Relaxed point defects in Al2SbAs (Pmn21)

Each is one defect in a periodic cell, named by the atoms that it adds and removes. Nearby atoms may have rearranged, and its site needn't be the most stable one. Unless it was free, the lattice is the bulk crystal's, which may come from another functional.

One interstitial As atom (Al32As17Sb16, charge -1), loosely relaxed in r2SCAN+rVV10:
65
Lattice="-8.3286 0 6.8577 8.3286 0 6.8577 0 14.4617 0" pbc="T T T"
Al -0.014 7.782 0.087
Sb -0.032 0.784 2.618
As -2.077 4.385 2.619
As 1.999 4.404 2.623
As -0.077 7.734 2.628
Sb -2.096 11.313 2.646
Sb 2.037 11.337 2.646
Al -0.028 3.303 3.445
Al 4.017 3.255 3.412
Al -4.011 3.115 3.451
Al -2.114 6.67 3.547
Al 1.963 6.681 3.542
Al -2.055 13.817 3.456
Al 2.008 13.846 3.467
Al -0.024 10.001 3.591
Al -4.188 10.063 3.628
Al 4.142 10.066 3.583
Sb -6.27 13.745 6.046
Sb -4.161 3.122 6.083
Sb 4.129 3.148 6.053
Sb -0.004 3.198 6.1
As -6.218 6.736 6.094
As -2.125 6.719 6.066
As 2.077 6.743 6.051
As 6.223 6.736 6.06
As 0.002 10.023 6.066
As -4.154 10.106 6.109
As 4.162 10.116 6.067
Sb -2.059 13.731 6.074
Sb 2.052 13.742 6.084
Sb 6.253 13.764 6.058
Al 2.047 11.189 6.831
Al -4.168 0.6 6.872
Al 4.155 0.631 6.869
Al -0.013 0.668 6.92
Al 4.149 7.813 6.949
Al -6.238 11.227 6.87
Al -2.038 11.192 6.882
Al 6.234 11.229 6.855
Al -6.257 4.448 7.008
Al 6.225 4.444 6.991
Al -4.168 7.813 7.031
Al -2.12 4.462 7.058
Al 2.101 4.492 7.066
Al -0.032 7.7 7.057
As 0.307 6.408 9.249
As -1.07 8.514 9.254
Sb 4.176 0.636 9.485
Sb -4.279 0.758 9.481
Sb -0.024 0.947 9.523
As 2.327 4.22 9.512
As -2.29 4.388 9.522
As -4.37 7.772 9.533
As 4.21 7.804 9.49
Sb 2.055 11.355 9.491
Sb -2.169 11.552 9.52
Al -0.01 3.615 10.196
Al 1.998 13.903 10.285
Al -2.115 14.059 10.311
Al -2.266 6.711 10.396
Al 2.354 6.52 10.455
Al -0.088 10.269 10.546
Sb -0.009 3.216 12.846
As -0.001 10.111 12.988
Al -0.001 0.692 13.706

One interstitial As atom (Al32As17Sb16, charge -3), relaxed in r2SCAN+rVV10:
65
Lattice="-8.3286 0 6.8577 8.3286 0 6.8577 0 14.4617 0" pbc="T T T"
Al 0.02 7.774 0.062
Sb 0.012 0.675 2.632
As -2.08 4.335 2.591
As -0.083 7.737 2.612
Sb 2.156 11.245 2.558
Sb -2.086 11.29 2.572
As 1.98 4.368 2.662
Al -4.131 3.191 3.412
Al -0.028 3.199 3.414
Al -2.089 13.79 3.437
Al 2.123 13.776 3.396
Al -2.081 6.635 3.523
Al -4.196 10.02 3.555
Al 0.024 10.021 3.555
Al 1.806 6.596 3.705
As 4.197 10.055 5.938
Sb 4.156 3.173 6.033
As -2.079 6.706 6.025
As 6.252 6.743 5.995
As -4.195 10.076 6.024
As 0.034 10.073 6.022
Sb -6.254 13.722 6.022
Sb 2.095 13.723 6.023
Sb -4.16 3.123 6.066
Sb 0.009 3.127 6.067
Sb -2.079 13.598 6.058
Sb 6.254 13.774 6.103
As -6.113 6.74 6.202
As 1.963 6.74 6.196
Al -4.117 0.58 6.829
Al -0.041 0.582 6.829
Al -6.29 11.159 6.754
Al 2.123 11.16 6.759
Al 6.249 11.164 6.76
Al 4.15 0.65 6.87
Al -8.304 0.654 6.872
Al 4.154 7.776 6.919
Al -2.078 4.458 6.985
Al 6.251 4.476 6.963
Al -6.236 4.464 7.051
Al 2.086 4.465 7.051
Al -2.081 11.005 7.064
Al -4.028 7.865 7.227
Al -0.122 7.857 7.23
As -2.063 8.87 8.583
Sb -4.246 0.879 9.445
Sb 0.059 0.869 9.447
Sb 1.993 11.239 9.42
Sb 4.137 0.669 9.488
As 2.189 4.359 9.521
As -2.08 4.49 9.466
As 4.251 7.737 9.471
Sb -2.09 11.799 9.62
As -4.523 7.545 9.704
As 0.379 7.527 9.708
Al -4.195 3.399 10.237
Al 0.032 3.393 10.237
Al -2.072 6.893 10.214
Al -3.953 9.911 10.234
Al -0.223 9.893 10.224
Al 2.023 13.773 10.253
Al -2.098 14.247 10.387
Al 2.372 6.583 10.571
As -0.034 10.05 12.789
Sb 0.019 3.177 12.892

One interstitial As atom (Al32As17Sb16, charge +2, atomic moments summing to 0.5 μB), loosely relaxed in r2SCAN+rVV10:
65
Lattice="-8.3286 0 6.8577 8.3286 0 6.8577 0 14.4617 0" pbc="T T T"
Al -0.023 0.617 0.019
Al 0.004 7.793 0.173
Sb -0.003 0.74 2.627
As -2.082 4.421 2.639
Sb -2.087 11.297 2.615
Sb 2.08 11.314 2.612
As 2.063 4.399 2.718
As 0.01 7.749 2.689
Al -0.045 3.265 3.369
Al 4.163 3.309 3.438
Al -2.083 13.814 3.395
Al 2.079 13.826 3.386
Al -2.081 6.708 3.56
Al 2.08 6.698 3.605
Al -4.167 10.033 3.596
Al -0.003 10.034 3.595
Al 4.152 10.032 3.605
Sb 0.071 3.149 6.044
Sb -4.226 3.151 6.046
Sb -2.079 13.582 6.007
Sb -6.34 13.665 6.001
Sb 2.186 13.663 5.999
Sb 6.251 13.706 6.04
Sb 4.161 3.131 6.077
As -6.244 6.72 6.13
As 2.086 6.72 6.131
As -2.078 6.789 6.09
As -4.172 10.061 6.068
As 0.012 10.061 6.067
As 4.172 10.052 6.073
As 6.25 6.743 6.152
Al -4.228 0.486 6.777
Al 0.073 0.483 6.774
Al -6.258 11.147 6.833
Al 2.098 11.146 6.834
Al 6.248 11.169 6.832
Al 4.196 0.617 6.877
Al -2.08 11.079 6.876
Al 6.251 4.449 7.019
Al -4.18 7.797 7.03
Al 0.021 7.797 7.03
Al 4.168 7.793 7.031
Al -6.298 4.479 7.122
Al 2.142 4.478 7.122
Al -2.079 4.592 7.117
As -2.077 2.028 7.489
Sb -4.148 0.777 9.441
Sb -0.019 0.776 9.44
Sb 4.165 0.739 9.484
As 4.155 7.748 9.547
Sb -2.083 11.302 9.503
Sb 2.078 11.314 9.47
As 2.103 4.398 9.576
As -2.081 4.49 9.594
As -4.172 7.748 9.551
As 0.009 7.747 9.55
Al 4.209 3.265 10.228
Al 2.083 13.826 10.246
Al 0.002 3.309 10.295
Al -2.084 13.827 10.286
Al 2.086 6.698 10.463
Al -2.081 6.769 10.504
Al 0.009 10.03 10.463
Sb 0.014 3.131 12.934
As -0.004 10.053 12.931

One interstitial As atom (Al32As17Sb16, charge -2, atomic moments summing to 0.5 μB), loosely relaxed in r2SCAN+rVV10:
65
Lattice="-8.3286 0 6.8577 8.3286 0 6.8577 0 14.4617 0" pbc="T T T"
Al 0.023 7.769 0.079
Sb -0.009 0.678 2.622
As -2.081 4.356 2.61
As -0.065 7.723 2.626
Sb -2.087 11.278 2.569
Sb 2.14 11.268 2.55
As 1.996 4.339 2.661
Al -4.124 3.192 3.413
Al -0.035 3.201 3.414
Al -2.09 13.776 3.429
Al 2.105 13.793 3.395
Al -4.202 10.014 3.536
Al 0.03 10.015 3.534
Al -2.082 6.654 3.551
Al 1.836 6.566 3.696
Sb 4.161 3.176 6.041
As 6.252 6.75 6.02
As -4.203 10.093 6
As 0.046 10.093 5.997
As 4.187 10.053 5.973
Sb -6.256 13.736 6.017
Sb 2.101 13.738 6.018
Sb -4.15 3.135 6.066
Sb -0.001 3.138 6.067
As -2.075 6.731 6.072
Sb -2.076 13.627 6.051
Sb 6.253 13.75 6.079
As -6.125 6.736 6.193
As 1.976 6.734 6.188
Al -4.125 0.592 6.821
Al -0.03 0.595 6.822
Al -6.282 11.182 6.752
Al 2.12 11.185 6.757
Al 6.252 11.156 6.767
Al 4.162 0.65 6.86
Al -8.315 0.65 6.86
Al 4.152 7.769 6.939
Al -2.077 4.466 7.013
Al 6.252 4.477 6.978
Al -2.078 11.05 6.957
Al -6.233 4.456 7.05
Al 2.082 4.455 7.052
Al -4.06 7.895 7.192
Al -0.082 7.892 7.187
As -2.062 8.948 8.566
Sb -4.233 0.847 9.438
Sb 0.049 0.844 9.44
Sb 2.009 11.262 9.412
Sb 4.152 0.669 9.48
As 2.173 4.327 9.52
As -2.082 4.493 9.49
As 4.228 7.721 9.486
Sb -2.093 11.669 9.611
As 0.341 7.537 9.684
As -4.493 7.554 9.684
Al -4.179 3.371 10.248
Al 0.014 3.368 10.249
Al -2.078 6.894 10.275
Al -4.043 9.914 10.299
Al -0.141 9.897 10.282
Al 2.037 13.788 10.252
Al -2.096 14.187 10.361
Al 2.336 6.549 10.559
As -0.02 10.049 12.819
Sb 0.015 3.176 12.901

One interstitial As atom (Al32As17Sb16, charge -4, atomic moments summing to 0.3 μB), relaxed in r2SCAN+rVV10:
65
Lattice="-8.3286 0 6.8577 8.3286 0 6.8577 0 14.4617 0" pbc="T T T"
Al 0.018 0.669 0.016
Al 0.022 7.781 0.059
Sb 0.012 0.674 2.635
As -2.089 4.342 2.588
As -0.079 7.741 2.613
Sb 2.191 11.243 2.558
Sb -2.077 11.28 2.564
As 1.965 4.349 2.67
Al -4.13 3.184 3.414
Al -0.057 3.19 3.416
Al -2.087 13.781 3.43
Al 2.129 13.766 3.391
Al -2.077 6.637 3.522
Al 0.041 10.03 3.55
Al -4.2 10.026 3.556
Al 1.791 6.578 3.717
As 4.211 10.048 5.925
Sb 4.149 3.181 6.034
As -2.077 6.697 6.009
As 6.244 6.753 6.002
As -4.191 10.076 6.024
As 0.036 10.078 6.022
Sb -6.266 13.728 6.027
Sb 2.105 13.722 6.022
Sb -4.168 3.124 6.069
Sb -0.002 3.129 6.07
Sb -2.069 13.6 6.057
Sb 6.248 13.78 6.103
As -6.116 6.739 6.202
As 1.95 6.74 6.205
Al 2.136 11.156 6.75
Al 6.264 11.161 6.749
Al -4.117 0.577 6.825
Al -0.026 0.585 6.829
Al -6.275 11.165 6.754
Al 4.153 0.662 6.878
Al 4.146 7.781 6.922
Al -2.082 4.463 6.985
Al 6.245 4.486 6.96
Al -6.241 4.466 7.058
Al 2.076 4.466 7.056
Al -2.079 11.013 7.073
Al -4.025 7.855 7.23
Al -0.134 7.857 7.236
As -2.089 8.865 8.574
Sb -4.235 0.869 9.445
Sb 0.079 0.894 9.447
Sb 1.996 11.233 9.411
Sb 4.137 0.666 9.495
As 2.194 4.367 9.525
As -2.09 4.493 9.469
As 4.253 7.744 9.476
Sb -2.072 11.817 9.624
As -4.536 7.511 9.715
As 0.367 7.508 9.714
Al -4.206 3.39 10.234
Al 0.032 3.411 10.233
Al -2.088 6.895 10.219
Al -3.934 9.888 10.216
Al -0.227 9.884 10.216
Al 2.012 13.762 10.252
Al -2.073 14.252 10.387
Al 2.372 6.597 10.572
As -0.017 10.05 12.784
Sb 0.008 3.189 12.89

One interstitial Sb atom (Al32As16Sb17, charge +1), loosely relaxed in r2SCAN+rVV10:
65
Lattice="-8.3286 0 6.8577 8.3286 0 6.8577 0 14.4617 0" pbc="T T T"
Al -0.036 7.821 0.164
Sb -0.13 13.433 1.854
Sb 1.064 1.481 2.101
As -2.15 4.439 2.668
As 2.074 4.506 2.687
As -0.031 7.749 2.688
Sb -2.321 11.123 2.721
Sb 2.09 11.264 2.686
Al -4.202 3.307 3.464
Al -0.065 3.418 3.461
Al -2.145 13.661 3.504
Al 2.27 13.853 3.47
Al -2.118 6.708 3.601
Al 2.062 6.765 3.618
Al -0.084 10.023 3.616
Al -4.36 9.865 3.666
Al 4.191 9.997 3.674
Sb -6.131 13.702 5.939
Sb 4.11 3.21 6.045
Sb -4.225 3.169 6.104
Sb -0.054 3.159 6.077
As -6.288 6.766 6.114
As -2.118 6.759 6.12
As 2.03 6.767 6.13
As 6.2 6.776 6.124
As -4.214 10.076 6.117
As -0.036 10.086 6.087
As 4.127 10.087 6.122
Sb -2.057 13.74 6.098
Sb 6.206 13.727 6.093
Sb 2.069 13.752 6.069
Al 4.149 0.701 6.843
Al -2.113 11.194 6.838
Al 2.039 11.194 6.841
Al -4.153 0.647 6.914
Al 0.004 0.652 6.901
Al -6.279 11.215 6.877
Al 6.194 11.173 6.929
Al -2.132 4.474 7.019
Al 2.025 4.473 7.02
Al -4.201 7.803 7.027
Al -0.046 7.817 7.036
Al 4.11 7.805 7.032
Al -6.288 4.497 7.062
Al 6.157 4.504 7.056
Sb 4.352 0.818 9.439
Sb -3.925 0.733 9.538
Sb 0.155 0.741 9.518
As -2.102 4.422 9.486
As 2.048 4.365 9.495
As 4.087 7.647 9.546
Sb -2.112 11.297 9.493
Sb 2.03 11.305 9.48
As -0.032 7.746 9.564
As -4.182 7.754 9.552
Al -0.036 3.295 10.229
Al 2.306 13.838 10.195
Al -4.173 3.319 10.26
Al -1.875 13.778 10.323
Al 2.018 6.626 10.45
Al -2.108 6.687 10.455
Al -0.044 10.031 10.493
Sb -0.079 3.303 12.876
As -0.04 10.116 12.975
Al 0.096 0.712 13.36

One interstitial Sb atom (Al32As16Sb17, charge -1), loosely relaxed in r2SCAN+rVV10:
65
Lattice="-8.3286 0 6.8577 8.3286 0 6.8577 0 14.4617 0" pbc="T T T"
Al -0.003 0.681 0.017
Al -0.012 7.787 0.075
Sb -0.034 0.757 2.641
As -2.081 4.38 2.612
As 1.96 4.401 2.605
As -0.106 7.752 2.615
Sb -2.094 11.314 2.647
Sb 2.106 11.316 2.653
Al -0.045 3.285 3.445
Al 3.96 3.254 3.415
Al -4.015 3.142 3.462
Al -2.141 6.667 3.523
Al 1.923 6.673 3.519
Al -2.071 13.809 3.471
Al 2.009 13.815 3.484
Al -4.166 10.044 3.645
Al 0.004 10.029 3.551
Al 4.218 10.014 3.573
As -2.126 6.703 6.037
As 2.103 6.709 6.029
As 0.033 10.032 6.018
Sb -4.167 3.125 6.087
Sb 4.115 3.149 6.052
Sb -0.014 3.184 6.1
As -6.228 6.737 6.077
As 6.234 6.718 6.066
As -4.13 10.093 6.126
As 4.189 10.101 6.058
Sb -6.271 13.748 6.051
Sb -2.071 13.7 6.085
Sb 2.055 13.737 6.097
Sb 6.24 13.775 6.081
Al 2.072 11.179 6.818
Al -4.167 0.602 6.873
Al 4.144 0.642 6.886
Al -0.029 0.651 6.906
Al 4.157 7.804 6.94
Al -6.2 11.239 6.89
Al -2.004 11.154 6.926
Al 6.239 11.236 6.865
Al -6.274 4.446 6.99
Al 6.222 4.429 6.99
Al 0.001 7.68 6.953
Al -4.159 7.793 7.03
Al -2.121 4.455 7.061
Al 2.083 4.477 7.082
As 0.22 6.367 9.203
Sb -1.132 8.692 9.211
Sb 4.196 0.675 9.496
Sb -4.325 0.772 9.48
Sb -0.008 0.922 9.511
As 2.308 4.222 9.527
As -2.312 4.308 9.522
As -4.368 7.706 9.539
As 4.167 7.794 9.482
Sb 2.138 11.411 9.48
Sb -2.17 11.666 9.558
Al -0.019 3.543 10.196
Al 2.038 13.931 10.294
Al 2.278 6.525 10.428
Al -2.231 6.602 10.411
Al -2.145 14.163 10.351
Al -0.011 10.489 10.629
Sb -0.018 3.191 12.848
As 0.024 10.143 13.038

One interstitial Sb atom (Al32As16Sb17, charge -3), relaxed in r2SCAN+rVV10:
65
Lattice="-8.3286 0 6.8577 8.3286 0 6.8577 0 14.4617 0" pbc="T T T"
Al 0.015 7.769 0.071
Sb 2.152 11.254 2.544
Sb 0.015 0.668 2.625
As -2.081 4.323 2.593
As -0.101 7.739 2.611
Sb -2.084 11.288 2.561
As 1.959 4.354 2.659
Al -4.124 3.179 3.414
Al -0.038 3.183 3.415
Al -2.09 13.785 3.401
Al 2.128 13.778 3.391
Al -2.083 6.621 3.528
Al -4.197 10.024 3.546
Al 0.03 10.026 3.547
Al 1.766 6.574 3.689
Sb 4.154 3.173 6.027
As -2.08 6.711 6.027
As 6.251 6.727 6.025
As -4.186 10.073 6.014
As 0.026 10.073 6.015
As 4.197 10.052 5.962
Sb -6.254 13.719 6.013
Sb -2.077 13.659 6.027
Sb 2.099 13.719 6.014
Sb -4.16 3.128 6.067
Sb 0.004 3.132 6.067
Sb 6.254 13.791 6.099
As -6.147 6.71 6.183
As 1.991 6.71 6.177
Al -6.272 11.159 6.743
Al 2.111 11.158 6.745
Al 6.25 11.183 6.746
Al -4.134 0.592 6.832
Al -0.022 0.594 6.831
Al -8.299 0.654 6.866
Al 4.146 0.653 6.862
Al 4.157 7.77 6.926
Al -2.079 4.467 6.985
Al 6.25 4.455 6.974
Al -2.081 11.135 7.023
Al -6.243 4.446 7.056
Al 2.087 4.447 7.057
Al -4.127 7.816 7.197
Al -0.028 7.811 7.197
Sb -2.071 8.892 8.618
Sb -4.254 0.894 9.442
Sb 0.073 0.887 9.444
Sb 2.007 11.252 9.403
Sb 4.135 0.666 9.478
As 2.206 4.345 9.518
As -2.081 4.461 9.466
As 4.266 7.738 9.467
Sb -2.088 11.862 9.646
As -4.568 7.518 9.725
As 0.416 7.508 9.726
Al -4.211 3.407 10.236
Al 0.045 3.401 10.236
Al 2.023 13.777 10.248
Al -2.073 6.812 10.3
Al -4.01 9.927 10.291
Al -0.153 9.921 10.292
Al -2.094 14.305 10.389
Al 2.406 6.565 10.553
As -0.027 10.05 12.817
Sb 0.017 3.172 12.886

One interstitial Sb atom (Al32As16Sb17, charge +2, atomic moments summing to 0.4 μB), loosely relaxed in r2SCAN+rVV10:
65
Lattice="-8.3286 0 6.8577 8.3286 0 6.8577 0 14.4617 0" pbc="T T T"
Al 0 7.766 0.151
Sb -0.02 12.715 1.107
Sb -0.002 0.955 2.695
As -2.107 4.449 2.675
As 2.108 4.446 2.674
As -0.001 7.752 2.672
Sb -2.154 11.312 2.676
Sb 2.144 11.326 2.671
Al -4.168 3.32 3.464
Al 4.17 3.319 3.465
Al 0 3.491 3.504
Al -2.068 13.922 3.473
Al 2.075 13.932 3.47
Al -2.095 6.725 3.587
Al 2.093 6.721 3.586
Al -4.273 9.987 3.619
Al -0.001 10.018 3.62
Al 4.252 9.989 3.62
Sb -4.164 3.175 6.101
Sb 0 3.192 6.118
Sb 4.168 3.175 6.101
As -2.079 6.746 6.102
As 2.079 6.742 6.101
As -6.23 6.766 6.106
As 6.229 6.77 6.106
As -4.106 10.073 6.067
As 0 10.08 6.089
As 4.098 10.074 6.069
Sb -2.077 13.74 6.082
Sb 2.069 13.745 6.08
Sb -6.209 13.792 6.075
Sb 6.199 13.788 6.071
Al -6.19 11.123 6.796
Al 6.187 11.112 6.795
Al -2.053 11.213 6.844
Al 2.048 11.22 6.846
Al -0.005 0.66 6.89
Al 8.323 0.88 6.857
Al -4.11 0.679 6.959
Al 4.103 0.68 6.957
Al -4.146 7.796 7.002
Al 0.001 7.787 6.999
Al 4.141 7.797 7.002
Al -6.213 4.503 7.065
Al -2.09 4.477 7.053
Al 2.091 4.474 7.053
Al 6.215 4.506 7.066
Sb 0.002 0.815 9.504
As -2.1 4.423 9.519
As 2.098 4.417 9.52
As 0.001 7.723 9.514
As -4.153 7.755 9.523
As 4.148 7.755 9.521
Sb -2.07 11.344 9.487
Sb 2.058 11.356 9.489
Sb -4.132 0.775 9.565
Sb 4.148 0.776 9.561
Al -0.004 3.355 10.259
Al -2.029 13.856 10.286
Al 2.041 13.87 10.291
Al -2.079 6.694 10.441
Al 2.078 6.688 10.44
Al -0.003 9.996 10.41
Sb 0 3.341 12.899
As 0.001 10.022 12.882

One interstitial Sb atom (Al32As16Sb17, charge -2, atomic moments summing to 0.4 μB), relaxed in r2SCAN+rVV10:
65
Lattice="-8.3286 0 6.8577 8.3286 0 6.8577 0 14.4617 0" pbc="T T T"
Al 0.019 7.768 0.087
Sb 2.143 11.273 2.54
Sb -0.002 0.671 2.616
As -2.082 4.343 2.612
As -0.081 7.727 2.626
Sb -2.084 11.275 2.561
As 1.975 4.326 2.657
Al -4.117 3.178 3.415
Al -0.043 3.186 3.417
Al -2.091 13.773 3.396
Al 2.109 13.79 3.394
Al -4.204 10.021 3.531
Al 0.036 10.023 3.53
Al -2.085 6.641 3.551
Al 1.8 6.545 3.68
Sb 4.161 3.171 6.035
As -4.19 10.092 5.995
As 0.04 10.092 5.993
As 4.192 10.052 5.987
Sb -6.255 13.731 6.011
Sb -2.078 13.689 6.02
Sb 2.102 13.732 6.013
Sb -4.152 3.141 6.066
Sb 0.001 3.141 6.068
As -2.077 6.728 6.068
As 6.251 6.735 6.053
Sb 6.25 13.767 6.076
As -6.156 6.709 6.173
As 2.006 6.706 6.17
Al -6.266 11.179 6.743
Al 2.112 11.181 6.747
Al -4.142 0.605 6.824
Al -0.014 0.605 6.824
Al 6.254 11.175 6.756
Al -8.311 0.649 6.857
Al 4.156 0.651 6.858
Al 4.156 7.769 6.945
Al -2.074 11.17 6.93
Al -2.076 4.468 7.011
Al 6.251 4.455 6.989
Al -6.241 4.44 7.053
Al 2.088 4.438 7.056
Al -4.143 7.847 7.161
Al -0.001 7.844 7.155
Sb -2.067 8.962 8.603
Sb -4.253 0.869 9.435
Sb 0.06 0.856 9.437
Sb 2.014 11.269 9.4
Sb 4.148 0.665 9.474
As 2.191 4.311 9.516
As -2.082 4.467 9.489
As 4.24 7.725 9.484
Sb -2.086 11.761 9.642
As -4.536 7.53 9.702
As 0.375 7.514 9.702
Al -4.196 3.38 10.245
Al 0.028 3.371 10.245
Al 2.034 13.788 10.25
Al -4.07 9.93 10.336
Al -0.097 9.918 10.328
Al -2.081 6.818 10.354
Al -2.102 14.257 10.367
Al 2.366 6.529 10.541
As -0.017 10.049 12.839
Sb 0.013 3.17 12.893

One interstitial Sb atom (Al32As16Sb17, charge -4, atomic moments summing to 0.3 μB), relaxed in r2SCAN+rVV10:
65
Lattice="-8.3286 0 6.8577 8.3286 0 6.8577 0 14.4617 0" pbc="T T T"
Al 0.019 7.777 0.068
Sb -2.075 11.276 2.548
Sb 2.183 11.258 2.539
Sb 0.016 0.664 2.625
As -2.085 4.328 2.591
As -0.099 7.746 2.61
As 1.944 4.335 2.668
Al -4.119 3.171 3.416
Al -0.062 3.171 3.417
Al -2.087 13.774 3.395
Al 2.139 13.771 3.385
Al -2.073 6.623 3.529
Al -4.201 10.034 3.543
Al 0.047 10.038 3.538
Al 1.744 6.558 3.707
Sb 4.151 3.177 6.029
As -2.077 6.7 6.009
As 6.243 6.737 6.035
As 4.204 10.047 5.956
As -4.181 10.075 6.009
As 0.027 10.077 6.009
Sb -6.265 13.724 6.016
Sb -2.073 13.665 6.025
Sb 2.104 13.72 6.012
Sb -4.168 3.131 6.07
Sb -0.001 3.133 6.069
Sb 6.248 13.794 6.092
As -6.146 6.709 6.185
As 1.979 6.707 6.189
Al -6.255 11.164 6.739
Al 2.116 11.157 6.737
Al 6.262 11.181 6.732
Al -4.137 0.592 6.828
Al -0.011 0.597 6.832
Al -8.307 0.666 6.865
Al 4.15 0.661 6.87
Al 4.146 7.775 6.932
Al -2.081 4.47 6.983
Al 6.246 4.463 6.973
Al -2.077 11.144 7.029
Al -6.248 4.448 7.065
Al 2.082 4.447 7.065
Al -4.121 7.805 7.207
Al -0.041 7.808 7.206
Sb -2.093 8.886 8.613
Sb -4.246 0.893 9.441
Sb 0.086 0.91 9.445
Sb 2.009 11.253 9.392
Sb 4.137 0.663 9.485
As 2.215 4.354 9.526
As -2.089 4.463 9.468
As 4.273 7.745 9.476
Sb -2.072 11.876 9.641
As -4.584 7.479 9.745
As 0.405 7.485 9.739
Al -4.221 3.403 10.233
Al 0.048 3.42 10.23
Al 2.009 13.77 10.247
Al -2.092 6.812 10.31
Al -4.004 9.902 10.285
Al -0.153 9.911 10.281
Al -2.075 14.304 10.38
Al 2.41 6.581 10.559
As -0.012 10.05 12.81
Sb 0.009 3.183 12.882

One interstitial Al atom (Al33As16Sb16, charge +3), relaxed in r2SCAN+rVV10:
65
Lattice="-8.3286 0 6.8577 8.3286 0 6.8577 0 14.4617 0" pbc="T T T"
Al -0.025 0.618 0.064
Al 0.01 7.766 0.117
As -2.061 4.397 2.635
As 2.071 4.381 2.643
As 0.032 7.737 2.644
Sb -2.081 11.33 2.621
Sb 2.128 11.33 2.592
Sb -0.058 0.739 2.681
Al -0.006 3.283 3.438
Al 4.176 3.408 3.452
Al -2.15 13.833 3.452
Al 2.031 13.886 3.472
Al -2.062 6.673 3.556
Al 2.095 6.665 3.572
Al 4.178 9.944 3.619
Al -4.15 9.985 3.565
Al -0.051 9.986 3.582
Sb -4.145 3.286 6.022
As 0.071 10.058 6.039
Sb 0.015 3.122 6.076
Sb 4.185 3.147 6.071
As -6.232 6.738 6.08
As -2.054 6.738 6.082
As 2.106 6.713 6.087
As 6.265 6.712 6.087
As -4.148 10.049 6.052
As 4.181 10.052 6.077
Sb -6.221 13.715 6.113
Sb -2.092 13.717 6.115
Sb 2.098 13.708 6.071
Sb 6.242 13.707 6.072
Al -4.161 0.81 6.806
Al -6.273 11.103 6.768
Al -2.023 11.106 6.766
Al 2.129 11.186 6.832
Al 6.232 11.185 6.832
Al 0.038 0.62 6.929
Al 4.17 0.632 6.875
Al 2.092 4.435 7.02
Al 6.278 4.435 7.021
Al -6.264 4.466 7.032
Al -2.025 4.465 7.03
Al -4.144 7.754 6.994
Al 0.031 7.767 6.976
Al 4.185 7.758 6.99
Al -4.152 12.826 8.11
Sb -2.104 11.328 9.447
Sb 0.043 0.737 9.544
Sb -4.173 0.789 9.507
Sb 4.159 0.783 9.493
As -2.049 4.382 9.499
As 2.082 4.396 9.492
As -4.148 7.701 9.514
As 0.002 7.738 9.503
As 4.182 7.716 9.512
Sb 2.108 11.329 9.48
Al 4.174 3.327 10.235
Al 0.025 3.284 10.296
Al 2.14 13.832 10.308
Al -2.049 13.885 10.331
Al -2.06 6.666 10.429
Al 2.097 6.673 10.413
Al 0.077 9.99 10.437
Sb 0.027 3.122 12.934
As -0.037 10.058 12.895
